Relaxed structures from a DFT study of these cases:
- the reaction Al(dmae)* + F* + Hdmae(g) → Al(dmae)2* + HF(g) (dmae = 2-dimethylaminoethoxide) at a top Al atom (originally bonded to 6 F) on α-AlF3(01-12) at its sixfold site
- the reaction Al(dmae)2* + F* → Al vacancy + AlF(dmae)2(g) (dmae = 2-dimethylaminoethoxide) at a top Al atom (originally bonded to 6 F) on α-AlF3(01-12) at its sixfold site
- the reaction Al* + 3 F* → Al vacancy + AlF3(g) at a top Al atom (originally bonded to 6 F) on α-AlF3(01-12) at its sixfold site
- the reaction Al* + 3 F* + 2 Hdmae(g) → Al vacancy + AlF(dmae)2(g) + 2 HF(g) (dmae = 2-dimethylaminoethoxide) at a top Al atom (originally bonded to 6 F) on α-AlF3(01-12) at its sixfold site
- the vacancy left by removing a top Al atom (originally bonded to 6 F) and 3 F on α-AlF3(01-12) at its sixfold site
- the etch reaction AlF3(s) + 2 Hdmae(g) → AlF(dmae)2(g) + 2 HF(g) (dmae = 2-dimethylaminoethoxide) of bulk AlF3 (R-3c)
- a top Al atom (originally bonded to 6 F) carrying 1 dmae (the surface has 1 F fewer; dmae = 2-dimethylaminoethoxide) on α-AlF3(01-12) at its sixfold site
- a top Al atom (originally bonded to 6 F) carrying 2 dmae (the surface has 2 F fewer; dmae = 2-dimethylaminoethoxide) on α-AlF3(01-12) at its sixfold site

They can include metastable forms and reference structures, such as a clean host or a free molecule. Learned potentials proposed many of the starting structures, and made any amorphous part.

A slab (Al48C8F142H20N2O2), relaxed in r2SCAN+rVV10 with the first 56 atoms held:
222
Lattice="13.872 0 0 0.5614 13.8607 0 0 0 30" pbc="T T F"
F 6.68 0.451 6
F 13.616 0.451 6.001
F 3.353 3.916 6
F 10.285 3.914 6.001
F 6.958 7.379 6.001
F 13.898 7.383 6
F 3.633 10.847 6
F 10.57 10.849 6
F 1.965 0.369 7.363
F 8.901 0.369 7.363
F 3.991 1.794 7.396
F 10.927 1.794 7.397
F 5.574 3.834 7.363
F 12.509 3.834 7.362
F 0.663 5.26 7.395
F 7.6 5.259 7.396
F 2.246 7.3 7.363
F 9.181 7.299 7.362
F 4.272 8.725 7.396
F 11.207 8.725 7.395
F 5.854 10.765 7.363
F 12.791 10.765 7.363
F 0.944 12.19 7.396
F 7.88 12.19 7.396
Al 0.153 0.141 7.579
Al 7.089 0.141 7.579
Al 3.762 3.606 7.579
Al 10.697 3.606 7.58
Al 0.434 7.072 7.579
Al 7.37 7.071 7.579
Al 4.042 10.536 7.579
Al 10.978 10.537 7.579
Al 3.605 0.18 7.966
Al 10.541 0.18 7.967
Al 0.277 3.646 7.966
Al 7.214 3.645 7.967
Al 3.886 7.111 7.966
Al 10.822 7.111 7.965
Al 0.559 10.576 7.966
Al 7.494 10.576 7.966
F 6.93 1.913 8.076
F 13.866 1.913 8.076
F 2.002 3.298 8.083
F 8.938 3.297 8.086
F 3.603 5.378 8.076
F 10.539 5.378 8.075
F 5.611 6.763 8.085
F 12.546 6.763 8.082
F 7.211 8.843 8.075
F 14.147 8.843 8.077
F 2.283 10.227 8.084
F 9.219 10.228 8.083
F 3.883 12.308 8.076
F 10.819 12.308 8.077
F 5.891 13.693 8.084
F 12.827 13.693 8.084
F 4.143 3.333 9.412
F 0.817 6.799 9.416
F 7.748 6.801 9.416
F 4.422 10.266 9.416
F 11.348 10.279 9.437
F 1.093 13.733 9.426
F 8.032 13.731 9.42
F 11.047 3.362 9.482
F 3.289 0.607 9.614
F 10.242 0.586 9.628
F 6.929 4.079 9.616
F 13.843 4.07 9.613
F 3.561 7.543 9.61
F 10.501 7.525 9.612
F 7.181 11.012 9.609
F 14.116 11.003 9.614
F 5.459 0.599 10.867
F 12.397 0.585 10.905
F 0.688 2.009 10.886
F 7.609 2.015 10.87
F 2.132 4.061 10.868
F 4.272 5.485 10.859
F 11.206 5.473 10.944
F 5.728 7.53 10.856
F 12.673 7.528 10.853
F 0.953 8.943 10.869
F 7.874 8.95 10.858
F 2.411 10.992 10.865
F 9.346 10.999 10.908
F 4.555 12.412 10.872
F 11.501 12.406 10.901
F 9.082 4.068 10.983
Al 0.276 0.274 11.142
Al 7.214 0.277 11.132
Al 3.884 3.742 11.12
Al 0.548 7.205 11.126
Al 7.482 7.209 11.126
Al 4.158 10.672 11.128
Al 11.102 10.675 11.172
Al 3.748 0.28 11.343
Al 0.42 3.743 11.343
Al 7.358 3.747 11.346
Al 10.832 3.731 11.272
Al 4.018 7.212 11.338
Al 10.955 7.209 11.335
Al 0.698 10.67 11.342
Al 7.626 10.678 11.333
Al 10.684 0.265 11.386
F 3.499 2.043 11.613
F 5.598 3.42 11.583
F 12.568 3.389 11.615
F 7.09 5.514 11.611
F 14.042 5.51 11.61
F 2.267 6.887 11.608
F 9.194 6.902 11.61
F 3.771 8.975 11.612
F 10.706 8.975 11.609
F 12.826 10.34 11.615
F 5.87 10.351 11.595
F 7.373 12.44 11.609
F 14.332 12.432 11.621
F 2.558 13.814 11.617
F 9.484 13.805 11.622
F 10.433 2.01 11.659
F 3.584 4.218 12.846
F 6.893 0.742 12.866
F 13.839 0.741 12.881
F 7.144 7.686 12.852
F 14.113 7.679 12.865
F 3.856 11.141 12.867
F 10.83 11.155 12.917
F 10.658 4.119 13.033
F 11.375 6.962 13.034
F 7.973 10.384 13.047
F 4.151 0 13.062
F 0.804 3.494 13.072
F 7.701 3.455 13.057
F 4.407 6.936 13.058
F 1.118 10.384 13.056
F 11.625 13.802 13.123
F 9.308 7.626 14.348
F 11.515 9.074 14.329
F 2.143 0.625 14.402
F 9.045 0.639 14.436
F 4.33 2.135 14.394
F 11.271 2.109 14.409
F 5.735 4.138 14.353
F 0.957 5.624 14.435
F 7.877 5.625 14.406
F 2.397 7.581 14.409
F 4.551 9.071 14.409
F 6.001 11.035 14.43
F 12.988 11.044 14.384
F 1.243 12.537 14.387
F 8.153 12.529 14.396
Al 0.395 0.411 14.515
Al 7.313 0.413 14.508
Al 4.018 3.876 14.48
Al 0.651 7.359 14.508
Al 7.576 7.353 14.488
Al 4.262 10.808 14.511
F 12.733 4.125 14.628
Al 11.223 10.821 14.595
Al 11.08 7.357 14.813
Al 3.903 0.395 14.894
Al 10.967 3.826 14.879
Al 0.627 3.863 14.905
Al 7.476 3.86 14.863
Al 4.159 7.318 14.895
Al 0.847 10.797 14.878
Al 7.767 10.774 14.866
Al 10.814 0.383 14.96
F 2.411 3.502 15.015
F 9.217 3.524 15.024
F 10.709 5.609 15.025
F 9.524 10.398 14.983
F 5.693 0.061 15.1
F 0.314 2.058 15.126
F 7.139 2.055 15.12
F 3.849 5.515 15.111
F 5.954 7.007 15.079
F 12.895 7.033 15.091
F 0.529 8.999 15.139
F 7.414 8.981 15.132
F 2.643 10.475 15.086
F 4.135 12.453 15.127
F 12.671 0.104 15.178
O 11.061 12.432 15.419
F 7.128 4.278 16.447
F 10.784 7.795 16.412
F 3.609 0.818 16.479
O 10.43 1.036 16.525
F 0.602 4.225 16.542
F 3.874 7.726 16.485
H 11.427 10.112 16.515
F 0.625 11.229 16.481
F 7.526 11.193 16.472
H 12.823 2.523 16.795
H 9.602 11.943 16.832
C 10.672 12.139 16.81
N 11.143 3.778 16.987
H 12.763 5.164 17.02
H 11.151 5.88 17.299
C 11.497 10.959 17.278
H 12.55 11.24 17.289
H 9.263 2.862 17.389
H 9.255 4.629 17.401
H 10.882 13.002 17.422
C 11.985 2.631 17.476
C 11.795 5.03 17.487
C 11.226 1.326 17.625
C 9.822 3.744 17.676
H 11.983 0.549 17.825
H 9.669 9.003 18.07
H 9.034 10.642 18.326
H 12.405 2.902 18.45
H 10.593 1.368 18.521
H 12.143 8.605 18.52
H 11.944 4.933 18.565
N 11.125 10.476 18.571
C 9.777 9.923 18.662
H 9.985 3.751 18.757
C 12.116 9.545 19.094
H 13.104 10.004 19.063
H 9.571 9.69 19.708
H 11.873 9.31 20.13

A slab (Al48C8F142H20N2O2), relaxed in r2SCAN+rVV10 with the first 56 atoms held:
222
Lattice="13.872 0 0 0.5614 13.8607 0 0 0 30" pbc="T T F"
F 6.68 0.451 6
F 13.616 0.451 6.001
F 3.353 3.916 6
F 10.285 3.914 6.001
F 6.958 7.379 6.001
F 13.898 7.383 6
F 3.633 10.847 6
F 10.57 10.849 6
F 1.965 0.369 7.363
F 8.901 0.369 7.363
F 3.991 1.794 7.396
F 10.927 1.794 7.397
F 5.574 3.834 7.363
F 12.509 3.834 7.362
F 0.663 5.26 7.395
F 7.6 5.259 7.396
F 2.246 7.3 7.363
F 9.181 7.299 7.362
F 4.272 8.725 7.396
F 11.207 8.725 7.395
F 5.854 10.765 7.363
F 12.791 10.765 7.363
F 0.944 12.19 7.396
F 7.88 12.19 7.396
Al 0.153 0.141 7.579
Al 7.089 0.141 7.579
Al 3.762 3.606 7.579
Al 10.697 3.606 7.58
Al 0.434 7.072 7.579
Al 7.37 7.071 7.579
Al 4.042 10.536 7.579
Al 10.978 10.537 7.579
Al 3.605 0.18 7.966
Al 10.541 0.18 7.967
Al 0.277 3.646 7.966
Al 7.214 3.645 7.967
Al 3.886 7.111 7.966
Al 10.822 7.111 7.965
Al 0.559 10.576 7.966
Al 7.494 10.576 7.966
F 6.93 1.913 8.076
F 13.866 1.913 8.076
F 2.002 3.298 8.083
F 8.938 3.297 8.086
F 3.603 5.378 8.076
F 10.539 5.378 8.075
F 5.611 6.763 8.085
F 12.546 6.763 8.082
F 7.211 8.843 8.075
F 14.147 8.843 8.077
F 2.283 10.227 8.084
F 9.219 10.228 8.083
F 3.883 12.308 8.076
F 10.819 12.308 8.077
F 5.891 13.693 8.084
F 12.827 13.693 8.084
F 4.14 3.336 9.417
F 11.079 3.342 9.416
F 0.816 6.801 9.412
F 7.752 6.795 9.409
F 4.42 10.269 9.424
F 11.353 10.269 9.429
F 1.054 13.762 9.477
F 7.989 13.759 9.47
F 3.355 0.611 9.621
F 10.297 0.603 9.623
F 6.876 4.048 9.611
F 13.818 4.057 9.61
F 3.562 7.542 9.611
F 10.501 7.547 9.611
F 7.174 11.001 9.61
F 14.121 11.002 9.615
F 2.115 4.062 10.843
F 9.048 4.059 10.831
F 0.659 2.009 10.944
F 4.263 5.483 10.869
F 11.203 5.493 10.867
F 5.728 7.523 10.86
F 12.67 7.537 10.859
F 0.957 8.945 10.869
F 7.881 8.939 10.858
F 2.42 10.993 10.882
F 9.347 10.987 10.887
F 4.596 12.404 10.896
F 11.534 12.403 10.879
F 5.485 0.614 11.034
F 7.593 1.999 10.959
F 12.416 0.608 11.062
Al 3.863 3.741 11.124
Al 10.796 3.743 11.127
Al 0.548 7.207 11.119
Al 7.486 7.2 11.113
Al 4.166 10.673 11.141
Al 11.105 10.68 11.152
Al 0.301 0.266 11.26
Al 7.234 0.256 11.256
Al 0.398 3.743 11.333
Al 7.339 3.737 11.331
Al 4.016 7.211 11.341
Al 10.957 7.22 11.343
Al 0.699 10.673 11.342
Al 7.626 10.667 11.328
Al 3.759 0.278 11.36
Al 10.687 0.269 11.376
F 3.478 2.047 11.617
F 10.403 2.043 11.597
F 5.579 3.435 11.614
F 12.513 3.439 11.612
F 7.095 5.505 11.584
F 14.027 5.513 11.588
F 2.263 6.886 11.608
F 9.203 6.889 11.606
F 3.769 8.972 11.619
F 10.707 8.981 11.624
F 5.873 10.325 11.607
F 12.822 10.329 11.613
F 7.369 12.407 11.634
F 14.325 12.412 11.648
F 2.595 13.765 11.567
F 9.517 13.754 11.552
F 10.455 4.263 12.837
F 7.168 7.648 12.838
F 3.53 4.227 12.853
F 14.109 7.67 12.85
F 3.863 11.134 12.898
F 10.789 11.162 12.892
F 0.212 0.632 13.031
F 0.816 3.512 13.037
F 7.754 3.499 13.035
F 4.066 0.006 13.095
F 7.138 0.583 13.05
F 4.393 6.932 13.067
F 11.358 6.979 13.07
F 1.12 10.395 13.062
F 7.97 10.384 13.05
F 11.485 13.781 13.109
F 11.177 2.156 14.134
F 7.915 5.585 14.349
F 12.935 11.128 14.295
F 4.284 2.172 14.402
F 5.701 4.169 14.353
F 12.635 4.15 14.364
F 0.949 5.61 14.353
F 9.336 7.566 14.418
F 4.535 9.066 14.413
Al 3.963 3.898 14.486
Al 10.901 3.862 14.463
Al 0.646 7.332 14.489
Al 7.593 7.293 14.469
F 2.394 7.56 14.46
F 11.554 9.116 14.503
Al 4.237 10.804 14.548
F 5.995 11.02 14.523
Al 11.197 10.884 14.558
F 8.211 12.444 14.603
F 1.333 12.476 14.58
F 2.188 0.69 14.655
F 9.153 0.735 14.711
Al 0.521 3.882 14.831
Al 7.469 3.865 14.829
F 13.182 13.77 14.848
Al 0.445 0.381 14.863
Al 3.947 0.413 14.895
Al 7.416 0.359 14.872
Al 10.927 0.438 14.921
Al 4.171 7.316 14.905
Al 11.105 7.34 14.908
Al 7.773 10.69 14.867
Al 0.79 10.771 14.857
F 5.681 0.018 15.003
F 0.132 2.138 15.014
F 7.08 2.123 15.004
F 7.393 8.915 15.038
F 9.554 10.335 14.962
F 9.284 3.53 15.083
F 2.336 3.551 15.079
F 3.822 5.522 15.143
F 10.77 5.519 15.098
F 5.964 6.946 15.054
F 12.905 6.993 15.098
F 0.497 8.976 15.051
F 2.62 10.453 15.165
F 4.138 12.454 15.177
O 10.959 12.463 15.486
O 11.246 1.32 16.419
F 0.247 4.334 16.426
F 7.185 4.313 16.42
F 3.907 0.866 16.528
F 3.938 7.735 16.503
F 10.806 7.709 16.508
F 7.594 10.798 16.538
F 14.163 10.98 16.456
H 9.602 11.481 16.756
C 10.284 12.323 16.791
N 7.705 0.237 16.942
N 0.521 0.321 16.961
H 8.489 2.22 17.076
H 3.011 13.323 17.098
H 2.048 1.757 17.177
H 1.661 12.144 17.176
H 13.263 12.944 17.164
H 9.724 0.526 17.296
H 0.414 2.436 17.298
H 7.087 12.369 17.339
H 6.744 2.085 17.376
C 9.604 13.549 17.381
H 5.667 0.064 17.47
C 1.04 1.591 17.546
C 7.709 1.615 17.529
H 11.071 12.085 17.514
C 2.012 13.124 17.465
C 13.057 0.019 17.593
C 11.972 1.095 17.588
C 7.159 13.398 17.661
H 12.39 2.047 17.932
H 11.293 0.772 18.398
H 9.495 13.311 18.445
H 1.08 1.479 18.634
H 7.901 1.534 18.603
H 2.036 13.181 18.557
H 7.371 13.43 18.734
H 13.833 13.687 18.652

A slab (Al48C8F142H20N2O2), relaxed in r2SCAN+rVV10 with the first 56 atoms held:
222
Lattice="13.872 0 0 0.5614 13.8607 0 0 0 30" pbc="T T F"
F 6.68 0.451 6
F 13.616 0.451 6.001
F 3.353 3.916 6
F 10.285 3.914 6.001
F 6.958 7.379 6.001
F 13.898 7.383 6
F 3.633 10.847 6
F 10.57 10.849 6
F 1.965 0.369 7.363
F 8.901 0.369 7.363
F 3.991 1.794 7.396
F 10.927 1.794 7.397
F 5.574 3.834 7.363
F 12.509 3.834 7.362
F 0.663 5.26 7.395
F 7.6 5.259 7.396
F 2.246 7.3 7.363
F 9.181 7.299 7.362
F 4.272 8.725 7.396
F 11.207 8.725 7.395
F 5.854 10.765 7.363
F 12.791 10.765 7.363
F 0.944 12.19 7.396
F 7.88 12.19 7.396
Al 0.153 0.141 7.579
Al 7.089 0.141 7.579
Al 3.762 3.606 7.579
Al 10.697 3.606 7.58
Al 0.434 7.072 7.579
Al 7.37 7.071 7.579
Al 4.042 10.536 7.579
Al 10.978 10.537 7.579
Al 3.605 0.18 7.966
Al 10.541 0.18 7.967
Al 0.277 3.646 7.966
Al 7.214 3.645 7.967
Al 3.886 7.111 7.966
Al 10.822 7.111 7.965
Al 0.559 10.576 7.966
Al 7.494 10.576 7.966
F 6.93 1.913 8.076
F 13.866 1.913 8.076
F 2.002 3.298 8.083
F 8.938 3.297 8.086
F 3.603 5.378 8.076
F 10.539 5.378 8.075
F 5.611 6.763 8.085
F 12.546 6.763 8.082
F 7.211 8.843 8.075
F 14.147 8.843 8.077
F 2.283 10.227 8.084
F 9.219 10.228 8.083
F 3.883 12.308 8.076
F 10.819 12.308 8.077
F 5.891 13.693 8.084
F 12.827 13.693 8.084
F 4.136 3.341 9.414
F 0.817 6.792 9.416
F 7.756 6.815 9.414
F 4.435 10.268 9.415
F 1.088 13.74 9.444
F 7.993 13.753 9.424
F 11.052 3.357 9.465
F 11.333 10.278 9.481
F 3.271 0.606 9.615
F 10.256 0.593 9.606
F 6.907 4.089 9.604
F 13.833 4.059 9.615
F 10.505 7.507 9.623
F 3.558 7.55 9.609
F 7.22 11.011 9.615
F 14.124 11 9.614
F 5.432 0.624 10.843
F 5.731 7.554 10.843
F 12.399 0.569 10.919
F 0.68 2.001 10.922
F 7.589 2.023 10.908
F 2.115 4.065 10.853
F 4.263 5.497 10.865
F 12.67 7.507 10.858
F 0.969 8.93 10.853
F 7.907 8.967 10.863
F 2.429 10.993 10.865
F 4.569 12.425 10.87
F 11.529 12.373 10.93
F 9.075 4.062 10.954
F 11.19 5.45 10.989
F 9.385 11.007 11.003
Al 3.863 3.753 11.122
Al 0.551 7.201 11.125
Al 7.485 7.236 11.12
Al 4.182 10.684 11.124
Al 0.277 0.262 11.178
Al 7.173 0.285 11.169
Al 10.819 3.697 11.236
Al 10.667 0.233 11.322
Al 0.412 3.738 11.348
Al 7.333 3.768 11.313
Al 4.023 7.226 11.334
Al 10.955 7.198 11.348
Al 0.72 10.659 11.333
Al 7.649 10.695 11.348
Al 11.132 10.655 11.266
Al 3.745 0.294 11.356
F 9.467 13.732 11.484
F 10.426 1.977 11.607
F 3.48 2.059 11.618
F 5.573 3.448 11.581
F 12.556 3.379 11.605
F 7.079 5.545 11.579
F 14.039 5.507 11.61
F 2.271 6.892 11.616
F 9.192 6.903 11.626
F 3.778 8.988 11.617
F 5.894 10.341 11.595
F 12.863 10.301 11.625
F 7.338 12.438 11.605
F 14.338 12.414 11.627
F 2.562 13.811 11.641
F 10.72 8.951 11.657
F 3.513 4.24 12.85
F 7.141 7.753 12.843
F 6.754 0.7 12.893
F 13.847 0.71 12.94
F 14.097 7.679 12.864
F 3.904 11.18 12.854
F 7.67 3.549 13.009
F 10.638 3.962 13.028
F 1.136 10.344 13.042
F 4.155 0.044 13.087
F 0.786 3.506 13.081
F 4.441 6.948 13.053
F 11.383 6.944 13.058
F 8.022 10.449 13.07
F 10.983 11.079 13.071
F 11.615 13.786 13.061
F 8.939 0.926 13.621
F 5.669 4.291 14.266
F 7.863 5.72 14.329
F 1.356 12.5 14.272
F 4.3 2.217 14.448
F 0.907 5.615 14.415
F 2.413 7.561 14.354
F 9.328 7.65 14.358
F 4.661 9.109 14.352
F 6.081 11.133 14.404
F 8.301 12.673 14.405
F 2.199 0.631 14.497
Al 3.964 3.948 14.487
Al 0.661 7.356 14.499
Al 7.582 7.457 14.481
F 11.515 9.011 14.531
Al 4.353 10.85 14.484
Al 0.46 0.378 14.582
Al 10.265 0.385 14.633
Al 7.415 0.596 14.584
F 12.643 3.956 14.608
F 13.071 11.014 14.565
F 11.133 1.914 14.65
Al 10.886 3.733 14.832
Al 7.39 4.002 14.763
Al 11.077 7.275 14.835
Al 0.975 10.811 14.842
Al 3.98 0.429 14.935
F 9.126 3.567 14.925
Al 0.567 3.858 14.919
Al 4.178 7.38 14.869
Al 11.321 10.777 14.872
Al 7.837 10.917 14.86
F 6.973 2.261 14.992
F 10.74 5.501 14.987
F 2.75 10.432 15.016
F 9.564 10.506 15.043
F 0.358 2.08 15.135
F 2.37 3.606 15.1
F 3.84 5.585 15.148
F 12.908 7.022 15.131
F 5.978 7.085 15.112
F 0.612 8.991 15.14
F 7.468 9.081 15.137
F 5.774 0.139 15.157
F 4.204 12.471 15.155
O 11.123 12.618 15.351
F 12.954 0.011 15.481
O 8.918 0.847 15.878
F 7.106 4.434 16.37
F 3.859 7.846 16.44
F 3.708 0.833 16.534
F 0.375 4.322 16.531
F 10.673 7.449 16.467
F 0.932 11.257 16.467
F 7.574 11.333 16.467
H 11.951 1.514 16.809
C 11.13 12.791 16.797
N 10.847 3.341 16.911
N 11.56 10.436 16.973
H 11.538 13.77 17.039
H 8.774 3.62 17.115
H 13.553 9.733 17.115
H 13.046 11.911 17.113
H 10.102 12.73 17.148
C 8.941 1.452 17.177
H 12.292 8.458 17.173
H 12.878 2.925 17.291
H 12.033 5.056 17.276
C 11.916 2.427 17.391
C 9.5 2.875 17.411
H 10.281 5.338 17.391
H 9.956 9.124 17.368
H 9.497 10.828 17.422
C 12.012 11.769 17.422
H 7.907 1.531 17.525
C 12.569 9.46 17.472
C 11.083 4.641 17.611
C 10.277 10.115 17.666
H 9.442 0.771 17.866
H 11.744 2.193 18.446
H 9.561 2.919 18.508
H 11.954 11.839 18.515
H 12.577 9.511 18.565
H 11.131 4.464 18.689
H 10.46 10.128 18.745

A slab (Al48C8F142H20N2O2), relaxed in r2SCAN+rVV10 with the first 56 atoms held:
222
Lattice="13.872 0 0 0.5614 13.8607 0 0 0 30" pbc="T T F"
F 6.68 0.451 6
F 13.616 0.451 6.001
F 3.353 3.916 6
F 10.285 3.914 6.001
F 6.958 7.379 6.001
F 13.898 7.383 6
F 3.633 10.847 6
F 10.57 10.849 6
F 1.965 0.369 7.363
F 8.901 0.369 7.363
F 3.991 1.794 7.396
F 10.927 1.794 7.397
F 5.574 3.834 7.363
F 12.509 3.834 7.362
F 0.663 5.26 7.395
F 7.6 5.259 7.396
F 2.246 7.3 7.363
F 9.181 7.299 7.362
F 4.272 8.725 7.396
F 11.207 8.725 7.395
F 5.854 10.765 7.363
F 12.791 10.765 7.363
F 0.944 12.19 7.396
F 7.88 12.19 7.396
Al 0.153 0.141 7.579
Al 7.089 0.141 7.579
Al 3.762 3.606 7.579
Al 10.697 3.606 7.58
Al 0.434 7.072 7.579
Al 7.37 7.071 7.579
Al 4.042 10.536 7.579
Al 10.978 10.537 7.579
Al 3.605 0.18 7.966
Al 10.541 0.18 7.967
Al 0.277 3.646 7.966
Al 7.214 3.645 7.967
Al 3.886 7.111 7.966
Al 10.822 7.111 7.965
Al 0.559 10.576 7.966
Al 7.494 10.576 7.966
F 6.93 1.913 8.076
F 13.866 1.913 8.076
F 2.002 3.298 8.083
F 8.938 3.297 8.086
F 3.603 5.378 8.076
F 10.539 5.378 8.075
F 5.611 6.763 8.085
F 12.546 6.763 8.082
F 7.211 8.843 8.075
F 14.147 8.843 8.077
F 2.283 10.227 8.084
F 9.219 10.228 8.083
F 3.883 12.308 8.076
F 10.819 12.308 8.077
F 5.891 13.693 8.084
F 12.827 13.693 8.084
F 4.136 3.33 9.41
F 0.816 6.789 9.414
F 7.753 6.804 9.416
F 4.432 10.257 9.406
F 1.088 13.737 9.434
F 8.026 13.734 9.419
F 11.046 3.378 9.476
F 11.335 10.306 9.471
F 3.272 0.608 9.611
F 10.238 0.576 9.626
F 13.839 4.049 9.618
F 6.917 4.091 9.609
F 3.557 7.544 9.608
F 10.504 7.518 9.615
F 7.216 11.015 9.614
F 14.122 11.001 9.608
F 5.73 7.529 10.841
F 4.554 12.413 10.846
F 5.44 0.593 10.859
F 12.395 0.597 10.884
F 0.673 1.994 10.941
F 7.595 2.025 10.858
F 2.117 4.044 10.872
F 4.262 5.478 10.851
F 12.676 7.525 10.857
F 0.969 8.923 10.865
F 7.895 8.955 10.862
F 2.42 10.976 10.863
F 9.072 4.093 10.972
F 11.21 5.484 10.973
F 9.372 11.025 10.982
F 11.507 12.414 10.986
Al 7.201 0.284 11.13
Al 3.872 3.736 11.118
Al 0.55 7.192 11.124
Al 7.485 7.217 11.123
Al 4.177 10.668 11.11
Al 0.258 0.256 11.161
Al 11.122 10.677 11.25
Al 3.73 0.274 11.341
Al 10.819 3.746 11.26
Al 7.346 3.755 11.333
Al 4.022 7.205 11.33
Al 10.955 7.223 11.344
Al 0.705 10.653 11.322
Al 7.649 10.685 11.346
Al 10.678 0.291 11.38
Al 0.405 3.73 11.356
F 3.491 2.038 11.612
F 10.403 2.04 11.622
F 5.586 3.424 11.577
F 12.549 3.391 11.616
F 7.081 5.522 11.609
F 14.04 5.498 11.61
F 2.27 6.877 11.605
F 9.194 6.898 11.619
F 3.786 8.97 11.613
F 10.696 8.971 11.615
F 5.892 10.345 11.58
F 12.851 10.3 11.596
F 7.369 12.446 11.615
F 14.326 12.409 11.616
F 2.541 13.802 11.621
F 9.475 13.824 11.617
F 6.836 0.758 12.846
F 3.552 4.208 12.843
F 7.127 7.703 12.844
F 3.905 11.159 12.827
F 13.793 0.657 12.93
F 14.109 7.631 12.873
F 7.696 3.46 13.039
F 10.65 4.114 13.038
F 4.422 6.904 13.044
F 1.082 10.353 13.039
F 10.977 11.039 13.031
F 11.126 0.108 13.093
F 0.755 3.493 13.096
F 11.389 7.032 13.056
F 8.011 10.396 13.06
F 4.642 13.859 13.074
F 9.013 0.755 14.242
F 5.703 4.122 14.282
F 9.304 7.675 14.305
F 4.28 2.116 14.432
F 7.878 5.646 14.387
F 2.401 7.524 14.37
F 4.673 9.036 14.351
Al 4.342 10.774 14.45
F 6.053 11.072 14.366
F 1.254 12.468 14.43
F 8.179 12.574 14.42
Al 7.3 0.449 14.482
F 2.055 0.579 14.52
F 11.277 2.169 14.536
Al 3.987 3.858 14.475
F 0.937 5.58 14.538
Al 0.645 7.304 14.514
Al 7.574 7.379 14.476
Al 0.27 0.329 14.591
F 11.556 9.099 14.559
F 13.068 11.068 14.623
F 12.701 4.168 14.684
Al 7.433 3.879 14.826
Al 11.053 7.391 14.836
Al 0.966 10.71 14.849
Al 11.283 10.86 14.842
Al 3.855 0.356 14.915
Al 10.743 0.482 14.919
Al 0.584 3.797 14.936
Al 10.924 3.896 14.875
Al 4.173 7.306 14.865
F 2.733 10.319 14.885
Al 7.796 10.809 14.869
F 2.376 3.48 15.008
F 9.178 3.55 15.007
F 10.663 5.65 14.991
F 9.54 10.457 15.036
F 10.867 12.587 14.971
F 5.671 0.065 15.064
F 0.186 2.017 15.115
F 7.109 2.076 15.12
F 3.853 5.496 15.121
F 5.966 6.995 15.088
F 12.875 7.025 15.131
F 0.554 8.942 15.123
F 7.426 9.002 15.136
F 4.13 12.391 15.123
O 13.093 13.799 15.408
F 7.029 4.306 16.397
F 3.861 7.758 16.439
F 3.623 0.742 16.52
O 10.071 0.94 16.48
F 10.626 7.695 16.451
F 1.131 10.988 16.51
F 7.474 11.21 16.465
F 0.599 4.048 16.598
H 14.133 12.567 16.731
C 13.229 13.166 16.731
N 11.597 10.99 16.894
H 12.402 2.339 17.009
N 10.995 3.904 16.987
H 12.891 4.869 17.14
H 9.336 5.178 17.216
H 11.468 5.957 17.212
H 12.076 8.965 17.223
H 13.494 10.055 17.152
H 9.561 11.552 17.239
H 8.926 3.467 17.316
C 12.06 12.367 17.328
H 11.169 12.983 17.298
H 12.809 0.119 17.448
H 9.913 9.822 17.423
C 11.88 4.997 17.5
C 12.475 9.94 17.485
C 11.513 2.626 17.575
C 9.666 4.209 17.58
C 10.285 10.828 17.598
C 10.515 1.485 17.675
H 11.012 0.736 18.313
H 9.651 1.809 18.264
H 12.353 12.255 18.379
H 11.842 2.846 18.598
H 11.888 4.942 18.592
H 12.453 10.044 18.574
H 9.765 4.258 18.669
H 10.442 10.973 18.67
